Relaxed point defects in Ga2O3 (C2/m)

Each is one defect in a periodic cell, named by the atoms that it adds and removes. Nearby atoms may have rearranged, and its site needn't be the most stable one. Unless it was free, the lattice is the bulk crystal's, which may come from another functional.

Mn in place of one Ga atom (Ga31MnO48, charge +1, atomic moments summing to 2.9 μB), loosely relaxed in HSE06:
80
Lattice="7.5162 1.5195 -5.6376 -6.1277 7.5977 -0.0024 4.7393 7.5977 5.6424" pbc="T T T"
O 3.438 6.101 -5.286
Ga 5.307 3.037 -4.602
Ga 5.316 6.061 -4.615
O 7.221 3.035 -4.277
O 1.096 7.604 -4.276
Ga 8.206 4.557 -3.984
Ga 2.084 6.082 -3.99
Ga 2.077 9.119 -3.963
O 5.01 7.685 -3.482
O 4.957 1.517 -3.441
O 4.963 4.57 -3.448
O 2.56 3.041 -2.206
O 2.564 6.087 -2.22
O 8.661 7.601 -2.219
O 2.554 9.12 -2.202
O 2.549 12.153 -2.217
Ga 5.421 4.561 -1.673
Ga -0.681 6.084 -1.681
Ga 5.434 7.613 -1.658
Ga -0.688 9.108 -1.681
Ga 5.431 10.623 -1.657
O 0.291 4.56 -1.375
O 6.409 6.086 -1.411
O 0.299 7.598 -1.376
O 6.426 9.119 -1.377
O 0.276 10.635 -1.377
O 6.411 12.149 -1.407
Ga 2.187 1.533 -1.065
Ga 2.205 4.57 -1.059
Ga 8.326 6.079 -1.053
Ga 2.208 7.599 -1.049
Ga 8.333 9.115 -1.046
Ga 2.194 10.639 -1.049
O 4.089 4.552 -0.365
O 4.094 7.6 -0.372
O 10.215 9.118 -0.363
O 4.089 10.635 -0.374
O 4.088 13.676 -0.366
O -2.025 6.143 -0.344
O -2.026 9.052 -0.339
O 2.027 12.153 0.347
O 2.045 3.018 0.361
O 2.024 6.081 0.356
O -4.041 7.597 0.402
O 8.153 7.596 0.354
O 2.023 9.11 0.358
O 8.161 10.645 0.351
Ga 3.922 6.082 1.046
Mn -2.204 7.596 0.989
Ga 3.924 9.12 1.043
Ga -2.205 10.656 1.03
Ga 3.923 12.157 1.037
Ga 3.918 15.193 1.035
O -0.354 7.596 1.35
O -0.302 4.559 1.355
O 5.833 6.077 1.368
O 5.837 9.121 1.376
O -0.307 10.635 1.365
O 5.839 12.16 1.364
Ga 0.688 9.12 1.65
Ga 0.689 6.074 1.652
Ga 6.822 7.598 1.662
Ga 6.828 10.64 1.658
Ga 0.696 12.156 1.652
O 3.571 4.551 2.2
O 3.579 7.599 2.197
O -2.505 9.028 2.156
O 3.578 10.638 2.196
O 3.574 13.676 2.202
O 1.146 9.108 3.416
O 1.165 12.153 3.429
O 1.142 15.195 3.448
Ga 4.031 7.598 3.971
Ga 4.041 10.637 3.966
Ga -2.096 12.156 3.973
O 5.026 9.115 4.274
O -1.104 13.677 4.269
Ga 0.809 10.625 4.578
Ga 0.797 13.661 4.571
O 2.7 10.648 5.266

Mn in place of one Ga atom (Ga31MnO48, atomic moments summing to 3.9 μB), relaxed in HSE06:
80
Lattice="7.5162 1.5195 -5.6376 -6.1277 7.5977 -0.0024 4.7393 7.5977 5.6424" pbc="T T T"
O 3.424 6.06 -5.287
Ga 5.323 3.028 -4.602
Ga 5.313 6.059 -4.595
O 7.242 3.026 -4.27
O 1.112 7.602 -4.27
Ga 8.223 4.551 -3.973
Ga 2.095 6.077 -3.98
Ga 2.106 9.114 -3.961
O 4.977 1.51 -3.448
O 4.972 4.535 -3.439
O 4.946 7.53 -3.413
O 2.546 3.056 -2.22
O 2.535 6.084 -2.202
O 8.657 7.6 -2.207
O 2.554 9.114 -2.189
O 2.548 12.158 -2.201
Ga 5.428 4.558 -1.666
Ga -0.694 6.07 -1.674
Ga 5.421 7.583 -1.655
Ga -0.695 9.125 -1.677
Ga 5.422 10.642 -1.662
O 0.297 4.555 -1.379
O 6.422 6.071 -1.356
O 0.279 7.599 -1.364
O 6.402 9.113 -1.375
O 0.3 10.64 -1.382
O 6.421 12.156 -1.369
Ga 2.224 1.543 -1.063
Ga 2.202 4.565 -1.048
Ga 8.332 6.079 -1.043
Ga 2.194 7.596 -1.036
Ga 8.319 9.114 -1.044
Ga 2.203 10.639 -1.041
O 4.09 4.581 -0.362
O -2.037 6.017 -0.394
O 10.225 9.11 -0.365
O -2.037 9.18 -0.399
O 4.091 10.634 -0.353
O 4.1 13.679 -0.368
O 4.086 7.6 -0.349
O 2.03 3.053 0.353
O 2.015 6.091 0.371
O -4.032 7.594 0.4
O 8.161 7.599 0.362
O 2.02 9.111 0.371
O 8.161 10.626 0.356
O 2.039 12.156 0.361
Ga 3.923 6.092 1.049
Mn -2.213 7.592 1.035
Ga -2.209 10.653 1.037
Ga 3.928 12.153 1.046
Ga 3.935 15.191 1.033
Ga 3.924 9.119 1.051
O -0.292 4.544 1.371
O 5.838 6.083 1.383
O -0.35 7.595 1.391
O 5.839 9.116 1.382
O -0.297 10.641 1.359
O 5.837 12.161 1.369
Ga 0.675 6.072 1.662
Ga 6.832 7.6 1.67
Ga 0.676 9.118 1.658
Ga 6.825 10.641 1.652
Ga 0.695 12.157 1.651
O 3.585 4.579 2.204
O 3.586 7.606 2.215
O -2.566 9.17 2.213
O 3.587 10.634 2.213
O 3.588 13.676 2.196
O 1.143 9.105 3.424
O 1.157 12.134 3.421
O 1.163 15.193 3.448
Ga 4.055 7.595 3.983
Ga 4.053 10.63 3.984
Ga -2.075 12.158 3.972
O 5.05 9.112 4.279
O -1.079 13.677 4.278
Ga 0.814 10.622 4.589
Ga 0.834 13.648 4.579
O 2.707 10.613 5.275

Mn in place of one Ga atom (Ga31MnO48, charge -1, atomic moments summing to 4.8 μB), relaxed in HSE06:
80
Lattice="7.5162 1.5195 -5.6376 -6.1277 7.5977 -0.0024 4.7393 7.5977 5.6424" pbc="T T T"
O 3.407 6.048 -5.284
Ga 5.323 3.03 -4.598
Ga 5.317 6.071 -4.589
O 7.23 3.042 -4.257
O 1.098 7.588 -4.26
Ga 8.228 4.557 -3.967
Ga 2.095 6.074 -3.974
Ga 2.095 9.114 -3.996
O 4.983 1.511 -3.445
O 4.971 4.529 -3.436
O 4.872 7.448 -3.367
O 2.525 3.046 -2.22
O 2.514 6.072 -2.196
O 8.701 7.586 -2.18
O 2.54 9.109 -2.212
O 2.538 12.164 -2.191
Ga 5.439 4.557 -1.668
Ga -0.711 6.068 -1.661
Ga 5.423 7.573 -1.66
Ga -0.706 9.132 -1.665
Ga 5.426 10.652 -1.668
O 0.292 4.555 -1.38
O 0.27 7.6 -1.367
O 6.408 9.113 -1.392
O 0.31 10.64 -1.381
O 6.428 12.159 -1.353
O 6.434 6.068 -1.339
Ga 8.328 9.118 -1.052
Ga 2.214 10.634 -1.053
Ga 2.208 1.516 -1.046
Ga 2.2 4.551 -1.046
Ga 8.337 6.076 -1.031
Ga 2.189 7.595 -1.045
O 4.103 4.58 -0.37
O -2.055 5.953 -0.415
O 4.091 7.605 -0.352
O 10.232 9.11 -0.357
O -2.053 9.238 -0.421
O 4.1 10.639 -0.351
O 4.105 13.667 -0.363
O 2.013 3.065 0.348
O -4.196 7.594 0.269
O 2.052 9.131 0.35
O 2.048 6.073 0.354
O 8.166 7.602 0.363
O 8.159 10.619 0.362
O 2.039 12.156 0.368
Ga 3.932 6.09 1.035
Ga 3.931 9.121 1.043
Ga -2.206 10.639 1.033
Ga 3.927 12.154 1.048
Ga 3.935 15.188 1.041
Mn -2.201 7.593 1.087
O -0.278 4.56 1.394
O 5.841 6.084 1.372
O -0.177 7.598 1.421
O 5.84 9.114 1.363
O -0.283 10.629 1.37
O 5.833 12.156 1.374
Ga 0.737 6.07 1.678
Ga 6.835 7.599 1.663
Ga 0.737 9.125 1.674
Ga 6.822 10.638 1.656
Ga 0.692 12.154 1.657
O 3.588 4.583 2.19
O 3.582 7.606 2.205
O 3.581 10.638 2.209
O 3.587 13.674 2.199
O -2.646 9.262 2.263
O 1.14 12.143 3.424
O 1.182 15.193 3.42
O 1.182 9.13 3.453
Ga 4.053 7.594 3.978
Ga 4.038 10.639 3.984
Ga -2.084 12.146 3.959
O 5.029 9.123 4.242
O -1.099 13.664 4.243
Ga 0.816 10.641 4.604
Ga 0.819 13.673 4.596
O 2.71 10.614 5.288

Mn in place of one Ga atom (Ga31MnO48, charge +2, atomic moments summing to 3.8 μB), loosely relaxed in HSE06:
80
Lattice="7.5162 1.5195 -5.6376 -6.1277 7.5977 -0.0024 4.7393 7.5977 5.6424" pbc="T T T"
O 3.439 6.098 -5.278
Ga 5.309 3.041 -4.597
Ga 5.316 6.061 -4.61
O 7.223 3.035 -4.278
O 1.098 7.603 -4.275
Ga 8.206 4.559 -3.981
Ga 2.086 6.08 -3.984
Ga 2.08 9.12 -3.957
O 5.014 7.685 -3.474
O 4.962 1.518 -3.43
O 4.965 4.569 -3.435
O 2.561 3.036 -2.205
O 2.566 6.083 -2.214
O 8.664 7.602 -2.214
O 2.557 9.119 -2.196
O 2.551 12.151 -2.211
Ga 5.423 4.556 -1.659
Ga -0.677 6.081 -1.664
Ga -0.684 9.105 -1.665
Ga 5.435 7.61 -1.65
Ga 5.432 10.618 -1.648
O 0.295 4.558 -1.363
O 6.412 6.084 -1.395
O 0.302 7.595 -1.362
O 6.432 9.115 -1.361
O 0.279 10.633 -1.365
O 6.416 12.144 -1.39
Ga 2.194 1.529 -1.052
Ga 2.205 4.564 -1.049
Ga 8.328 6.074 -1.042
Ga 2.208 7.596 -1.044
Ga 8.338 9.114 -1.031
Ga 2.193 10.636 -1.039
O 4.085 4.551 -0.359
O 4.093 7.597 -0.364
O 10.215 9.116 -0.354
O 4.088 10.632 -0.367
O 4.088 13.676 -0.358
O -2.028 6.137 -0.337
O -2.029 9.053 -0.333
O 2.049 3.017 0.37
O 2.029 6.082 0.365
O -4.036 7.595 0.412
O 8.159 7.594 0.362
O 2.026 9.106 0.368
O 8.165 10.644 0.359
O 2.03 12.152 0.357
Ga 3.92 6.073 1.046
Mn -2.192 7.595 0.998
Ga 3.92 9.118 1.042
Ga -2.204 10.651 1.035
Ga 3.92 12.157 1.04
Ga 3.919 15.194 1.041
O -0.306 4.556 1.361
O 5.829 6.076 1.369
O -0.346 7.595 1.357
O 5.835 9.119 1.368
O -0.311 10.637 1.37
O 5.836 12.159 1.363
Ga 0.685 6.067 1.651
Ga 6.822 7.595 1.664
Ga 0.682 9.125 1.651
Ga 6.829 10.64 1.661
Ga 0.693 12.154 1.655
O 3.573 4.548 2.215
O 3.586 7.595 2.211
O -2.504 9.024 2.165
O 3.586 10.635 2.207
O 3.579 13.676 2.212
O 1.151 9.103 3.421
O 1.168 12.153 3.432
O 1.143 15.193 3.448
Ga 4.039 7.594 3.99
Ga 4.047 10.634 3.982
Ga -2.089 12.152 3.987
O 5.033 9.11 4.287
O -1.098 13.673 4.291
Ga 0.815 10.628 4.589
Ga 0.806 13.661 4.582
O 2.701 10.642 5.271

Mn in place of one Ga atom (Ga31MnO48, charge -2, atomic moments summing to 4.1 μB), relaxed in HSE06:
80
Lattice="7.5162 1.5195 -5.6376 -6.1277 7.5977 -0.0024 4.7393 7.5977 5.6424" pbc="T T T"
O 3.409 6.05 -5.287
Ga 5.322 3.028 -4.595
Ga 5.315 6.067 -4.585
O 7.229 3.042 -4.257
O 1.097 7.587 -4.259
Ga 8.228 4.558 -3.971
Ga 2.097 6.074 -3.976
Ga 2.096 9.114 -3.997
O 4.977 1.512 -3.441
O 4.969 4.526 -3.433
O 4.873 7.446 -3.366
O 2.529 3.046 -2.221
O 2.518 6.073 -2.197
O 8.702 7.584 -2.182
O 2.543 9.11 -2.214
O 2.541 12.163 -2.196
Ga 5.438 4.557 -1.665
Ga -0.713 6.069 -1.66
Ga 5.424 7.574 -1.657
Ga -0.708 9.132 -1.662
Ga 5.425 10.653 -1.665
O 0.293 4.556 -1.382
O 0.27 7.6 -1.367
O 6.409 9.114 -1.392
O 0.31 10.639 -1.382
O 6.43 12.16 -1.352
O 6.434 6.068 -1.341
Ga 2.209 1.516 -1.051
Ga 8.329 9.116 -1.056
Ga 2.214 10.635 -1.056
Ga 2.201 4.552 -1.049
Ga 8.337 6.074 -1.035
Ga 2.191 7.596 -1.047
O 4.1 4.58 -0.369
O -2.057 5.952 -0.41
O 10.232 9.11 -0.356
O -2.057 9.24 -0.416
O 4.103 13.67 -0.358
O 4.091 7.603 -0.349
O 4.099 10.639 -0.348
O 2.018 3.064 0.345
O -4.194 7.595 0.266
O 2.052 9.132 0.347
O 2.048 6.073 0.35
O 8.169 7.599 0.358
O 8.161 10.62 0.357
O 2.04 12.155 0.365
Ga 3.931 6.088 1.038
Ga 3.93 9.12 1.046
Ga -2.205 10.644 1.039
Ga 3.935 15.191 1.045
Mn -2.205 7.594 1.091
Ga 3.927 12.154 1.051
O -0.28 4.561 1.39
O 5.84 6.084 1.373
O -0.178 7.597 1.418
O 5.838 9.114 1.365
O -0.283 10.629 1.37
O 5.832 12.155 1.375
Ga 0.738 6.069 1.675
Ga 6.837 7.599 1.661
Ga 0.738 9.125 1.673
Ga 6.825 10.637 1.655
Ga 0.693 12.154 1.655
O 3.584 4.585 2.194
O 3.579 7.604 2.207
O 3.578 10.637 2.209
O 3.583 13.675 2.2
O -2.644 9.264 2.264
O 1.143 12.144 3.423
O 1.186 15.193 3.418
O 1.184 9.129 3.453
Ga 4.053 7.595 3.98
Ga 4.037 10.639 3.984
Ga -2.085 12.147 3.963
O 5.03 9.124 4.242
O -1.097 13.664 4.242
Ga 0.818 10.641 4.601
Ga 0.82 13.674 4.592
O 2.709 10.612 5.29
